Relaxed structures from a DFT study of Zn on Ga's site at the prismatic stacking fault on (11-20) in GaN (P63mc)

They can include metastable forms and reference structures, such as a clean host or a free molecule. Learned potentials proposed many of the starting structures, and made any amorphous part.

A guest at one site (Ga119N120Zn, charge -1), relaxed in r2SCAN:
240
Lattice="10.3685 0 0 0 11.0286 0 -2.5921 0 24.0629" pbc="T T T"
Ga -0.007 0.92 0.731
N 3.224 0.92 0.728
Ga 5.178 0.92 0.732
N 8.408 0.92 0.73
N 0.632 4.596 0.73
Ga 2.586 4.596 0.731
N 5.816 4.596 0.732
Ga 7.77 4.596 0.732
Ga -0.007 6.434 0.732
N 3.224 6.434 0.731
Ga 5.178 6.434 0.733
N 8.408 6.434 0.731
N 0.632 10.11 0.73
Ga 2.586 10.11 0.731
N 5.816 10.11 0.731
Ga 7.77 10.11 0.732
N 0.632 1.839 2.32
Ga 2.586 1.839 2.32
N 5.817 1.839 2.321
Ga 7.77 1.839 2.324
Ga -0.006 3.677 2.325
N 3.224 3.678 2.321
Ga 5.178 3.677 2.325
N 8.409 3.678 2.322
N 0.632 7.353 2.322
Ga 2.586 7.354 2.325
N 5.817 7.353 2.323
Ga 7.77 7.353 2.325
Ga -0.006 9.191 2.325
N 3.225 9.191 2.32
Ga 5.178 9.191 2.325
N 8.409 9.191 2.322
Ga -0.005 0.919 3.916
N 3.226 0.921 3.903
Ga 5.179 0.919 3.917
N 8.41 0.921 3.911
N 0.633 4.595 3.912
Ga 2.587 4.598 3.917
N 5.818 4.595 3.913
Ga 7.771 4.597 3.918
Ga -0.005 6.434 3.918
N 3.226 6.436 3.912
Ga 5.179 6.433 3.919
N 8.41 6.435 3.914
N 0.634 10.109 3.912
Ga 2.588 10.111 3.917
N 5.818 10.109 3.912
Ga 7.771 10.111 3.918
N 0.634 1.837 5.502
Ga 2.588 1.842 5.5
N 5.821 1.837 5.502
Ga 7.773 1.841 5.51
Ga -0.003 3.674 5.511
N 3.227 3.681 5.503
Ga 5.181 3.674 5.512
N 8.411 3.681 5.506
N 5.819 7.35 5.507
N 0.635 7.35 5.506
Ga 2.59 7.356 5.512
Ga 7.773 7.356 5.512
Ga -0.002 9.19 5.512
N 3.227 9.193 5.502
Ga 5.18 9.189 5.512
N 8.412 9.194 5.504
Ga -0.002 0.908 7.099
N 3.23 0.926 7.069
Ga 5.178 0.909 7.098
N 8.415 0.927 7.092
N 0.637 4.589 7.095
Ga 2.588 4.607 7.1
N 5.821 4.589 7.097
Ga 7.771 4.607 7.1
Ga -0.004 6.424 7.1
N 3.228 6.442 7.097
Ga 5.178 6.423 7.1
N 8.413 6.442 7.097
N 0.639 10.102 7.093
Ga 2.592 10.121 7.102
N 5.821 10.102 7.095
Ga 7.772 10.121 7.099
N 0.651 1.836 8.673
Ga 2.603 1.842 8.689
N 5.839 1.837 8.671
Ga 7.776 1.855 8.697
Ga 0.005 3.655 8.699
N 3.24 3.68 8.676
Ga 5.183 3.653 8.7
N 8.428 3.683 8.679
N 0.65 7.347 8.68
N 5.833 7.348 8.68
Ga 2.596 7.379 8.704
Ga 7.777 7.375 8.7
Ga 0.009 9.178 8.705
N 3.236 9.196 8.677
Ga 5.176 9.177 8.705
N 8.432 9.193 8.674
Ga 5.182 0.927 10.244
N 3.275 0.951 10.187
N 8.429 0.973 10.239
N 0.66 4.54 10.248
N 5.844 4.54 10.248
Ga 7.786 4.579 10.248
Ga 0.012 6.449 10.248
Ga 5.191 6.45 10.248
N 3.251 6.479 10.245
N 8.436 6.489 10.248
N 0.658 10.06 10.245
N 5.861 10.051 10.239
Ga 7.79 10.098 10.243
Ga 0.012 0.946 10.256
Ga 2.604 4.57 10.252
Ga 2.606 10.127 10.271
Ga 7.788 0.93 12.098
N 0.588 0.979 12.091
Zn 2.599 0.992 12.097
N 5.848 0.971 12.093
N 3.25 4.545 12.101
N 8.439 4.54 12.095
Ga 0.015 4.577 12.101
Ga 5.19 4.579 12.101
Ga 7.786 6.448 12.099
N 0.662 6.489 12.094
Ga 2.608 6.456 12.1
N 5.844 6.49 12.095
N 3.29 9.944 12.053
N 8.432 10.046 12.09
Ga 0.014 10.124 12.102
Ga 5.184 10.081 12.086
Ga -0.001 1.855 13.636
Ga 5.172 1.851 13.642
Ga 7.776 3.656 13.646
Ga 0.007 7.378 13.642
Ga 5.181 7.377 13.645
Ga 2.602 9.182 13.618
Ga 7.779 9.173 13.641
N 8.415 1.837 13.672
N 3.264 1.863 13.728
Ga 2.602 3.643 13.653
N 0.651 3.685 13.667
N 5.838 3.685 13.662
N 3.24 7.339 13.677
N 8.43 7.346 13.663
N 0.652 9.197 13.661
N 5.842 9.193 13.668
N 0.637 0.93 15.248
Ga 2.595 0.916 15.237
Ga 7.772 0.907 15.246
Ga -0.001 4.608 15.244
Ga 5.176 4.606 15.243
N 8.415 4.589 15.247
N 0.636 6.444 15.247
N 5.824 6.441 15.246
Ga 7.773 6.422 15.244
Ga 0.004 10.125 15.24
N 3.23 10.1 15.241
Ga 5.179 10.123 15.24
N 8.42 10.101 15.245
N 5.828 0.923 15.252
N 3.229 4.598 15.258
Ga 2.588 6.423 15.251
Ga 0 1.84 16.829
Ga 5.178 1.838 16.829
N 8.415 1.836 16.84
N 0.637 3.68 16.838
Ga 2.593 3.67 16.832
N 5.82 3.678 16.836
Ga 7.774 3.672 16.83
Ga -0.002 7.358 16.831
N 3.229 7.353 16.843
Ga 5.182 7.356 16.83
N 8.413 7.351 16.837
N 0.637 9.195 16.837
Ga 2.592 9.192 16.825
N 5.821 9.194 16.837
Ga 7.774 9.19 16.828
N 3.227 1.833 16.855
N 0.634 0.921 18.433
Ga 2.588 0.918 18.43
N 5.82 0.92 18.432
Ga 7.772 0.919 18.424
N -1.958 4.595 18.429
Ga -0.003 4.596 18.423
N 3.227 4.595 18.434
Ga 5.179 4.595 18.422
N 0.634 6.435 18.43
Ga 2.589 6.433 18.425
N 5.819 6.434 18.43
Ga 7.772 6.433 18.423
N -1.957 10.108 18.429
Ga -0.003 10.112 18.422
N 3.227 10.108 18.431
Ga 5.18 10.111 18.422
N -1.959 1.839 20.022
Ga -0.006 1.839 20.016
N 3.225 1.838 20.028
Ga 5.178 1.838 20.016
N 0.633 3.677 20.021
Ga 2.587 3.676 20.018
N 5.818 3.677 20.021
Ga 7.771 3.676 20.016
N -1.959 7.352 20.02
Ga -0.005 7.353 20.016
N 3.226 7.352 20.023
Ga 5.179 7.353 20.016
N 0.633 9.191 20.021
Ga 2.587 9.19 20.015
N 5.818 9.191 20.021
Ga 7.771 9.191 20.015
N 0.632 0.919 21.612
Ga 2.586 0.919 21.612
N 5.817 0.919 21.613
Ga 7.77 0.92 21.609
N -1.96 4.596 21.612
Ga -0.006 4.596 21.609
N 3.224 4.596 21.614
Ga 5.178 4.596 21.609
N 0.632 6.434 21.612
Ga 2.586 6.434 21.61
N 5.817 6.434 21.612
Ga 7.77 6.434 21.609
N -1.96 10.11 21.611
Ga -0.006 10.11 21.608
N 3.224 10.109 21.613
Ga 5.178 10.11 21.608
N -1.961 1.839 23.202
Ga -0.007 1.839 23.2
N 3.224 1.839 23.205
Ga 5.177 1.838 23.202
N 0.632 3.677 23.203
Ga 2.586 3.677 23.203
N 5.816 3.677 23.203
Ga 7.77 3.677 23.202
N -1.96 7.353 23.203
Ga -0.007 7.353 23.202
N 3.224 7.353 23.204
Ga 5.178 7.353 23.202
N 0.632 9.191 23.202
Ga 2.585 9.191 23.202
N 5.816 9.191 23.203
Ga 7.77 9.191 23.201

A guest at one site (Ga119N120Zn, charge -1), relaxed in r2SCAN:
240
Lattice="10.3685 0 0 0 11.0286 0 -2.5921 0 24.0629" pbc="T T T"
Ga -0.006 0.921 0.73
N 3.225 0.921 0.731
Ga 5.178 0.92 0.731
N 8.409 0.92 0.732
N 0.632 4.597 0.731
Ga 2.586 4.597 0.73
N 5.817 4.597 0.734
Ga 7.77 4.596 0.73
Ga -0.006 6.435 0.73
N 3.225 6.435 0.731
Ga 5.178 6.435 0.731
N 8.409 6.435 0.731
N 0.632 10.111 0.73
Ga 2.586 10.111 0.729
N 5.817 10.111 0.732
Ga 7.77 10.111 0.73
N 0.632 1.84 2.322
Ga 2.586 1.841 2.322
N 5.817 1.839 2.323
Ga 7.77 1.84 2.323
Ga -0.006 3.678 2.322
N 3.225 3.678 2.321
Ga 5.178 3.678 2.324
N 8.409 3.678 2.322
N 0.632 7.354 2.321
Ga 2.586 7.355 2.321
N 5.817 7.354 2.322
Ga 7.77 7.354 2.323
Ga -0.006 9.192 2.322
N 3.225 9.193 2.321
Ga 5.178 9.192 2.323
N 8.409 9.193 2.322
Ga -0.006 0.92 3.916
N 3.225 0.923 3.912
Ga 5.178 0.92 3.916
N 8.409 0.923 3.913
N 0.633 4.597 3.911
Ga 2.586 4.599 3.913
N 5.817 4.597 3.912
Ga 7.771 4.599 3.915
Ga -0.006 6.435 3.915
N 3.225 6.437 3.91
Ga 5.179 6.435 3.916
N 8.409 6.437 3.912
N 0.633 10.111 3.911
Ga 2.586 10.114 3.914
N 5.817 10.111 3.912
Ga 7.771 10.113 3.915
N 0.634 1.838 5.505
Ga 2.588 1.845 5.508
N 5.818 1.838 5.505
Ga 7.772 1.844 5.509
Ga -0.004 3.676 5.508
N 3.226 3.683 5.5
Ga 5.18 3.677 5.508
N 8.411 3.682 5.504
N 0.634 7.352 5.503
Ga 2.588 7.358 5.506
N 5.818 7.352 5.504
Ga 7.772 7.357 5.509
Ga -0.005 9.191 5.508
N 3.226 9.197 5.502
Ga 5.179 9.191 5.508
N 8.41 9.196 5.505
Ga -0.006 0.912 7.098
N 3.227 0.932 7.093
Ga 5.178 0.911 7.098
N 8.412 0.93 7.096
N 0.636 4.59 7.092
Ga 2.587 4.61 7.093
N 5.821 4.59 7.092
Ga 7.771 4.609 7.097
Ga -0.006 6.424 7.096
N 3.228 6.445 7.089
Ga 5.178 6.425 7.098
N 8.412 6.444 7.094
N 0.634 10.105 7.093
Ga 2.586 10.128 7.093
N 5.82 10.105 7.094
Ga 7.77 10.124 7.096
N 0.648 1.835 8.679
N 5.832 1.835 8.679
Ga 2.594 1.86 8.701
Ga 7.777 1.86 8.701
Ga 0.003 3.663 8.7
N 3.241 3.683 8.665
Ga 5.185 3.663 8.698
N 8.426 3.683 8.675
N 0.646 7.351 8.673
Ga 2.591 7.38 8.692
N 5.833 7.35 8.677
Ga 7.776 7.373 8.7
Ga -0.001 9.173 8.696
N 3.239 9.205 8.668
Ga 5.183 9.173 8.697
N 8.424 9.199 8.675
Ga 5.191 0.936 10.25
N 3.249 0.971 10.246
N 8.437 0.975 10.246
N 0.661 4.545 10.241
N 5.849 4.547 10.238
Ga 2.613 4.584 10.244
Ga 7.784 4.587 10.244
Ga 5.183 6.45 10.25
N 3.248 6.514 10.233
N 8.441 6.496 10.244
N 0.657 10.053 10.243
Ga 2.6 10.091 10.247
N 5.844 10.054 10.243
Ga 7.784 10.096 10.246
Ga 0.012 0.935 10.251
Ga 0.016 6.447 10.25
N 3.268 4.542 12.047
Ga 2.607 0.936 12.111
Ga 7.784 0.931 12.101
N 0.658 0.967 12.094
N 5.848 0.973 12.089
N 8.428 4.543 12.084
Ga 0.015 4.574 12.106
Ga 5.177 4.573 12.099
Ga 2.614 6.41 12.109
Ga 7.785 6.445 12.099
N 0.665 6.489 12.091
N 5.847 6.496 12.089
N 3.252 10.031 12.079
N 8.437 10.048 12.09
Ga 0.012 10.095 12.101
Ga 5.189 10.095 12.098
Ga 0.007 1.87 13.646
Ga 5.173 1.858 13.646
Ga 7.784 3.657 13.644
Ga 0.011 7.364 13.646
Ga 5.185 7.367 13.645
Ga 2.6 9.162 13.644
Ga 7.779 9.168 13.645
N 3.269 1.762 13.663
N 8.421 1.824 13.661
Zn 2.585 3.648 13.659
N 0.579 3.681 13.665
N 5.841 3.681 13.662
N 3.243 7.341 13.666
N 8.432 7.346 13.661
N 0.653 9.193 13.661
N 5.835 9.196 13.661
N 0.64 0.922 15.245
Ga 2.598 0.908 15.232
N 5.83 0.923 15.25
Ga 7.775 0.906 15.245
Ga 0 4.6 15.235
Ga 5.17 4.607 15.248
N 0.64 6.442 15.248
N 5.831 6.448 15.244
Ga 7.774 6.42 15.247
Ga 0.002 10.122 15.245
Ga 5.178 10.123 15.246
N 8.418 10.097 15.243
N 3.258 4.621 15.309
N 8.407 4.59 15.252
Ga 2.598 6.406 15.256
N 3.23 10.086 15.251
Ga 0.007 1.843 16.827
N 3.231 1.832 16.839
Ga 5.182 1.842 16.829
N 8.42 1.833 16.836
N 0.639 3.679 16.839
Ga 2.6 3.681 16.824
N 5.83 3.675 16.843
Ga 7.776 3.672 16.832
N 8.417 7.35 16.839
Ga 0.003 7.353 16.83
Ga 5.18 7.354 16.829
N 0.637 9.193 16.839
Ga 2.592 9.187 16.836
N 5.824 9.193 16.837
Ga 7.777 9.186 16.831
N 3.23 7.359 16.85
N 0.637 0.92 18.431
Ga 2.592 0.921 18.422
N 5.822 0.92 18.432
Ga 7.775 0.919 18.421
N -1.953 4.594 18.433
Ga 0.002 4.594 18.421
N 3.228 4.591 18.449
Ga 5.179 4.593 18.422
N 0.638 6.434 18.432
Ga 2.594 6.428 18.425
N 5.821 6.433 18.429
Ga 7.774 6.43 18.422
N -1.955 10.109 18.43
Ga -0.001 10.112 18.423
N 3.229 10.112 18.435
Ga 5.182 10.111 18.423
N -1.957 1.838 20.021
Ga -0.003 1.839 20.015
N 3.228 1.837 20.025
Ga 5.181 1.839 20.015
N 0.635 3.676 20.025
Ga 2.589 3.675 20.022
N 5.821 3.676 20.024
Ga 7.773 3.676 20.015
N -1.957 7.352 20.021
Ga -0.002 7.352 20.014
N 3.228 7.353 20.025
Ga 5.18 7.351 20.014
N 0.635 9.191 20.022
Ga 2.59 9.19 20.016
N 5.82 9.19 20.021
Ga 7.773 9.19 20.014
N 0.634 0.919 21.613
Ga 2.588 0.919 21.609
N 5.818 0.919 21.614
Ga 7.772 0.92 21.607
N -1.958 4.596 21.614
Ga -0.005 4.596 21.608
N 3.226 4.596 21.62
Ga 5.179 4.595 21.608
N 0.634 6.434 21.613
Ga 2.588 6.433 21.609
N 5.818 6.434 21.613
Ga 7.772 6.434 21.607
N -1.958 10.11 21.612
Ga -0.005 10.11 21.607
N 3.226 10.109 21.614
Ga 5.179 10.11 21.607
N -1.959 1.839 23.203
Ga -0.006 1.839 23.2
N 3.225 1.839 23.205
Ga 5.179 1.839 23.201
N 0.633 3.677 23.204
Ga 2.586 3.677 23.204
N 5.817 3.677 23.205
Ga 7.771 3.677 23.2
N -1.959 7.353 23.203
Ga -0.006 7.353 23.2
N 3.225 7.353 23.205
Ga 5.178 7.353 23.2
N 0.633 9.191 23.203
Ga 2.587 9.191 23.201
N 5.817 9.191 23.204
Ga 7.771 9.192 23.2

A guest at one site (Ga119N120Zn, charge -1), relaxed in r2SCAN:
240
Lattice="10.3685 0 0 0 11.0286 0 -2.5921 0 24.0629" pbc="T T T"
Ga -0.006 0.919 0.729
N 3.224 0.919 0.733
Ga 5.178 0.919 0.732
N 8.409 0.919 0.733
N 0.632 4.595 0.732
Ga 2.586 4.595 0.729
N 5.817 4.595 0.734
Ga 7.77 4.595 0.729
Ga -0.006 6.433 0.728
N 3.224 6.433 0.732
Ga 5.178 6.433 0.73
N 8.409 6.433 0.732
N 0.632 10.109 0.732
Ga 2.586 10.11 0.729
N 5.816 10.109 0.734
Ga 7.77 10.11 0.729
N 0.632 1.838 2.323
Ga 2.585 1.838 2.322
N 5.816 1.838 2.326
Ga 7.77 1.838 2.322
Ga -0.007 3.676 2.322
N 3.224 3.677 2.323
Ga 5.178 3.676 2.323
N 8.408 3.677 2.323
N 0.632 7.352 2.323
Ga 2.585 7.353 2.321
N 5.816 7.352 2.324
Ga 7.77 7.353 2.322
Ga -0.007 9.19 2.321
N 3.224 9.191 2.323
Ga 5.177 9.19 2.322
N 8.408 9.191 2.324
Ga -0.007 0.918 3.915
N 3.224 0.92 3.913
Ga 5.177 0.918 3.916
N 8.408 0.92 3.914
N 0.632 4.594 3.914
Ga 2.585 4.596 3.914
N 5.816 4.594 3.915
Ga 7.769 4.596 3.915
Ga -0.007 6.432 3.914
N 3.224 6.435 3.913
Ga 5.177 6.432 3.915
N 8.408 6.435 3.914
N 0.632 10.108 3.913
Ga 2.585 10.111 3.914
N 5.816 10.108 3.914
Ga 7.769 10.11 3.915
N 0.632 1.835 5.506
Ga 2.586 1.841 5.506
N 5.817 1.835 5.507
Ga 7.77 1.841 5.508
Ga -0.006 3.673 5.508
N 3.224 3.679 5.506
Ga 5.178 3.673 5.509
N 8.408 3.679 5.507
N 0.632 7.349 5.506
N 5.816 7.349 5.506
Ga 2.586 7.355 5.506
Ga 7.77 7.355 5.508
Ga -0.006 9.188 5.508
N 3.224 9.193 5.505
Ga 5.178 9.188 5.508
N 8.409 9.193 5.506
Ga -0.008 0.908 7.097
N 3.225 0.927 7.091
Ga 5.176 0.908 7.097
N 8.41 0.927 7.095
N 0.633 4.587 7.096
Ga 2.584 4.606 7.096
N 5.817 4.586 7.097
Ga 7.768 4.606 7.097
Ga -0.008 6.422 7.096
N 3.225 6.44 7.093
Ga 5.176 6.421 7.096
N 8.409 6.441 7.095
N 0.633 10.102 7.095
Ga 2.585 10.122 7.096
N 5.818 10.101 7.095
Ga 7.768 10.121 7.097
N 0.645 1.833 8.677
N 5.83 1.833 8.678
Ga 2.591 1.853 8.697
Ga 7.774 1.855 8.699
Ga -0.002 3.657 8.699
N 3.237 3.681 8.678
Ga 5.181 3.657 8.7
N 8.421 3.681 8.679
N 0.644 7.347 8.676
N 5.83 7.346 8.677
Ga 2.589 7.373 8.694
Ga 7.773 7.372 8.697
Ga -0.002 9.173 8.699
N 3.237 9.195 8.674
Ga 5.181 9.172 8.698
N 8.422 9.195 8.677
Ga 0.009 0.933 10.25
Ga 5.188 0.931 10.249
N 3.249 0.965 10.234
N 8.435 0.973 10.242
N 0.656 4.541 10.244
N 5.839 4.54 10.247
Ga 2.6 4.583 10.248
Ga 7.781 4.581 10.249
Ga 0.005 6.449 10.247
Ga 5.188 6.449 10.248
N 3.247 6.494 10.238
N 8.432 6.49 10.244
N 5.843 10.05 10.244
N 0.657 10.052 10.244
Ga 2.6 10.094 10.25
Ga 7.783 10.094 10.249
Ga 2.606 0.94 12.106
Ga 7.786 0.933 12.1
N 0.657 0.977 12.088
N 5.85 0.973 12.086
N 8.436 4.542 12.089
Ga 0.011 4.581 12.103
N 3.246 4.558 12.088
Ga 5.186 4.583 12.104
Ga 7.784 6.448 12.101
N 0.655 6.493 12.088
Ga 2.599 6.451 12.098
N 5.843 6.493 12.09
N 3.25 10.046 12.087
Ga 0.015 10.1 12.106
Ga 5.19 10.097 12.103
N 8.44 10.051 12.09
N 3.268 1.865 13.597
Ga 5.175 1.856 13.644
Ga 2.602 3.643 13.643
Ga 7.778 3.657 13.646
Ga 0.006 7.376 13.648
Ga 5.182 7.377 13.646
Ga 7.779 9.173 13.648
Ga 0.006 1.849 13.66
N 8.419 1.838 13.651
N 0.651 3.683 13.657
N 5.84 3.688 13.659
N 3.241 7.339 13.653
N 8.429 7.346 13.659
N 0.652 9.195 13.66
Ga 2.603 9.178 13.663
N 5.841 9.194 13.654
N 0.568 0.93 15.242
Zn 2.586 0.908 15.247
N 5.83 0.929 15.242
Ga 7.779 0.908 15.248
Ga 0.006 4.604 15.247
N 3.231 4.588 15.242
Ga 5.18 4.607 15.247
N 8.42 4.588 15.242
N 0.642 6.442 15.242
Ga 2.596 6.42 15.248
N 5.824 6.445 15.242
Ga 7.775 6.421 15.247
N 3.258 10.035 15.242
Ga 0.002 10.138 15.248
Ga 5.169 10.124 15.248
N 8.409 10.094 15.242
Ga 0.004 1.836 16.82
Ga 5.171 1.843 16.832
N 8.408 1.84 16.843
N 0.64 3.683 16.837
Ga 2.601 3.66 16.837
N 5.83 3.688 16.834
Ga 7.777 3.673 16.833
N 3.23 7.339 16.844
N 8.418 7.347 16.835
Ga 0.005 7.359 16.831
Ga 5.181 7.36 16.833
N 0.641 9.192 16.835
Ga 2.601 9.193 16.818
N 5.83 9.192 16.841
Ga 7.777 9.188 16.832
N 3.257 1.87 16.894
N 0.639 0.923 18.431
Ga 2.6 0.929 18.413
N 5.829 0.918 18.434
Ga 7.776 0.919 18.423
N -1.952 4.596 18.431
Ga 0.003 4.595 18.421
N 3.229 4.605 18.44
Ga 5.179 4.597 18.421
N 0.637 6.436 18.431
Ga 2.591 6.433 18.428
N 5.824 6.436 18.43
Ga 7.776 6.432 18.423
N -1.949 10.108 18.429
Ga 0.006 10.115 18.419
N 3.23 10.108 18.431
Ga 5.182 10.114 18.422
N -1.953 1.839 20.024
Ga 0.002 1.837 20.012
N 3.228 1.836 20.039
Ga 5.178 1.836 20.012
N 0.638 3.677 20.022
Ga 2.594 3.673 20.014
N 5.821 3.676 20.02
Ga 7.774 3.675 20.013
N -1.955 7.354 20.021
Ga -0.002 7.355 20.014
N 3.229 7.357 20.026
Ga 5.182 7.354 20.014
N 0.637 9.192 20.022
Ga 2.591 9.195 20.012
N 5.822 9.191 20.023
Ga 7.775 9.193 20.012
N 0.634 0.919 21.616
Ga 2.588 0.919 21.612
N 5.82 0.92 21.615
Ga 7.773 0.92 21.606
N -1.957 4.596 21.613
Ga -0.003 4.595 21.605
N 3.227 4.596 21.616
Ga 5.18 4.595 21.605
N 0.635 6.434 21.613
Ga 2.589 6.434 21.607
N 5.819 6.433 21.613
Ga 7.772 6.434 21.606
N -1.957 10.11 21.613
Ga -0.003 10.111 21.606
N 3.227 10.109 21.617
Ga 5.18 10.111 21.607
N -1.959 1.839 23.205
Ga -0.005 1.838 23.199
N 3.226 1.839 23.211
Ga 5.179 1.838 23.199
N 0.633 3.677 23.204
Ga 2.587 3.676 23.2
N 5.818 3.677 23.204
Ga 7.771 3.677 23.198
N -1.959 7.353 23.204
Ga -0.005 7.352 23.199
N 3.226 7.352 23.206
Ga 5.179 7.352 23.199
N 0.633 9.19 23.204
Ga 2.587 9.19 23.2
N 5.818 9.19 23.205
Ga 7.771 9.191 23.198

A guest at one site (Ga119N120Zn, charge -1), relaxed in r2SCAN:
240
Lattice="10.3685 0 0 0 11.0286 0 -2.5921 0 24.0629" pbc="T T T"
Ga -0.005 0.92 0.727
N 3.226 0.919 0.733
Ga 5.18 0.919 0.729
N 8.41 0.919 0.734
N 0.634 4.596 0.734
Ga 2.587 4.596 0.728
N 5.818 4.596 0.74
Ga 7.771 4.595 0.728
Ga -0.005 6.434 0.728
N 3.226 6.434 0.733
Ga 5.18 6.433 0.729
N 8.41 6.434 0.733
N 0.634 10.11 0.733
Ga 2.588 10.11 0.728
N 5.818 10.11 0.735
Ga 7.772 10.11 0.728
N 0.633 1.838 2.324
Ga 2.587 1.839 2.32
N 5.817 1.838 2.326
Ga 7.771 1.839 2.321
Ga -0.006 3.677 2.321
N 3.225 3.677 2.325
Ga 5.179 3.676 2.324
N 8.409 3.677 2.325
N 0.633 7.353 2.324
Ga 2.587 7.353 2.32
N 5.817 7.353 2.326
Ga 7.771 7.353 2.321
Ga -0.006 9.191 2.321
N 3.225 9.191 2.324
Ga 5.179 9.19 2.322
N 8.409 9.191 2.325
Ga -0.006 0.919 3.914
N 3.224 0.921 3.915
Ga 5.178 0.918 3.915
N 8.409 0.921 3.916
N 0.632 4.595 3.915
Ga 2.586 4.597 3.913
N 5.817 4.595 3.917
Ga 7.77 4.597 3.914
Ga -0.006 6.433 3.914
N 3.224 6.435 3.915
Ga 5.178 6.433 3.915
N 8.409 6.435 3.915
N 0.632 10.109 3.915
Ga 2.586 10.111 3.914
N 5.817 10.109 3.916
Ga 7.77 10.111 3.914
N 0.632 1.836 5.507
Ga 2.586 1.842 5.507
N 5.817 1.835 5.508
Ga 7.77 1.841 5.508
Ga -0.006 3.674 5.507
N 3.225 3.68 5.506
Ga 5.178 3.674 5.508
N 8.409 3.68 5.508
N 5.817 7.35 5.508
N 0.632 7.35 5.507
Ga 2.586 7.356 5.507
Ga 7.77 7.356 5.508
Ga -0.006 9.189 5.507
N 3.224 9.194 5.507
Ga 5.178 9.188 5.508
N 8.409 9.194 5.508
Ga -0.008 0.908 7.096
N 3.225 0.928 7.096
Ga 5.176 0.908 7.096
N 8.409 0.928 7.097
N 0.633 4.588 7.096
Ga 2.584 4.608 7.093
N 5.817 4.588 7.097
Ga 7.768 4.608 7.096
Ga -0.008 6.423 7.096
N 3.225 6.443 7.096
Ga 5.176 6.423 7.097
N 8.409 6.443 7.098
N 0.633 10.102 7.097
Ga 2.584 10.122 7.095
N 5.817 10.102 7.098
Ga 7.768 10.121 7.096
N 0.644 1.834 8.678
N 5.829 1.833 8.679
Ga 2.589 1.858 8.696
Ga 7.773 1.857 8.698
Ga -0.004 3.659 8.697
N 3.237 3.681 8.672
Ga 5.181 3.659 8.698
N 8.421 3.682 8.678
N 0.644 7.348 8.679
N 5.829 7.348 8.68
Ga 2.589 7.372 8.698
Ga 7.773 7.372 8.699
Ga -0.003 9.173 8.698
N 3.236 9.198 8.678
Ga 5.181 9.172 8.699
N 8.421 9.197 8.68
Ga 0.005 0.936 10.249
Ga 5.188 0.935 10.249
N 3.247 0.978 10.244
N 8.431 0.977 10.246
N 0.654 4.541 10.243
N 5.841 4.539 10.245
Ga 2.597 4.58 10.241
Ga 7.782 4.581 10.248
Ga 0.005 6.447 10.249
Ga 5.188 6.446 10.249
N 3.247 6.491 10.242
N 8.431 6.491 10.246
N 0.654 10.055 10.245
Ga 2.597 10.099 10.248
N 5.839 10.054 10.246
Ga 7.781 10.097 10.248
Ga 2.599 0.939 12.104
Ga 7.783 0.936 12.104
N 0.656 0.977 12.091
N 5.841 0.976 12.09
N 3.246 4.526 12.072
N 8.435 4.537 12.088
Ga 0.01 4.579 12.103
Ga 5.186 4.576 12.102
Ga 2.602 6.438 12.102
Ga 7.782 6.444 12.103
N 0.658 6.489 12.09
N 5.84 6.488 12.092
Ga 0.006 10.098 12.102
N 3.248 10.058 12.087
Ga 5.19 10.097 12.103
N 8.432 10.054 12.091
Ga 7.778 3.658 13.649
N 3.24 7.356 13.648
Ga 2.593 9.171 13.644
Ga 7.778 9.171 13.649
N 3.241 1.832 13.658
N 8.43 1.833 13.659
Ga 0.008 1.86 13.654
Ga 5.183 1.858 13.652
N 0.65 3.682 13.657
Ga 2.601 3.667 13.661
N 5.84 3.678 13.653
N 8.428 7.348 13.656
Ga 0.005 7.368 13.651
Ga 5.181 7.369 13.651
N 0.647 9.195 13.656
N 5.834 9.195 13.657
N 0.64 0.924 15.241
N 5.83 0.925 15.236
N 3.256 4.62 15.182
Ga 5.168 4.608 15.25
N 8.407 4.592 15.234
N 0.64 6.443 15.239
Ga 2.598 6.406 15.247
N 5.829 6.449 15.242
Ga 7.774 6.421 15.25
N 3.23 10.089 15.232
Ga 5.178 10.125 15.249
N 8.418 10.098 15.241
Ga 2.598 0.911 15.264
Ga 7.774 0.907 15.251
Ga 0 4.6 15.262
Ga 0.002 10.124 15.25
N 3.257 1.767 16.834
Ga 5.171 1.842 16.834
N 8.409 1.826 16.834
Ga 0.004 1.857 16.834
N 0.568 3.68 16.834
Zn 2.589 3.673 16.835
N 5.829 3.68 16.834
Ga 7.781 3.673 16.834
N 3.231 7.35 16.834
Ga 0.008 7.352 16.835
Ga 5.183 7.355 16.835
N 8.421 7.35 16.834
N 0.642 9.194 16.834
Ga 2.598 9.185 16.835
N 5.824 9.197 16.834
Ga 7.778 9.186 16.834
N 0.64 0.918 18.428
Ga 2.6 0.923 18.411
N 5.83 0.918 18.434
Ga 7.776 0.917 18.424
N -1.961 4.599 18.435
Ga 0.003 4.59 18.413
Ga 5.171 4.598 18.425
N 0.64 6.437 18.43
Ga 2.601 6.418 18.429
N 5.83 6.442 18.428
Ga 7.776 6.432 18.425
N -1.951 10.106 18.428
Ga 0.004 10.114 18.424
N 3.23 10.097 18.437
Ga 5.18 10.115 18.426
N 3.257 4.629 18.488
N -1.949 1.838 20.021
Ga 0.006 1.842 20.01
N 3.23 1.837 20.023
Ga 5.182 1.841 20.013
N 0.639 3.678 20.023
Ga 2.599 3.686 20.005
N 5.829 3.674 20.026
Ga 7.776 3.677 20.015
N -1.952 7.354 20.023
Ga 0.003 7.351 20.013
N 3.229 7.363 20.032
Ga 5.179 7.353 20.012
N 0.637 9.192 20.023
Ga 2.591 9.19 20.02
N 5.824 9.192 20.022
Ga 7.776 9.19 20.015
N 0.637 0.92 21.614
Ga 2.591 0.924 21.604
N 5.822 0.92 21.615
Ga 7.775 0.921 21.604
N -1.953 4.596 21.616
Ga 0.002 4.594 21.604
N 3.228 4.593 21.631
Ga 5.178 4.593 21.604
N 0.638 6.434 21.614
Ga 2.594 6.43 21.606
N 5.821 6.433 21.612
Ga 7.774 6.432 21.605
N -1.955 10.111 21.613
Ga -0.002 10.112 21.606
N 3.229 10.114 21.618
Ga 5.182 10.111 21.606
N -1.957 1.838 23.205
Ga -0.003 1.839 23.198
N 3.228 1.838 23.209
Ga 5.181 1.839 23.198
N 0.634 3.676 23.207
Ga 2.589 3.677 23.204
N 5.821 3.677 23.207
Ga 7.773 3.677 23.198
N -1.957 7.353 23.204
Ga -0.002 7.352 23.197
N 3.227 7.354 23.208
Ga 5.18 7.352 23.197
N 0.635 9.191 23.205
Ga 2.589 9.191 23.199
N 5.82 9.19 23.205
Ga 7.773 9.191 23.198
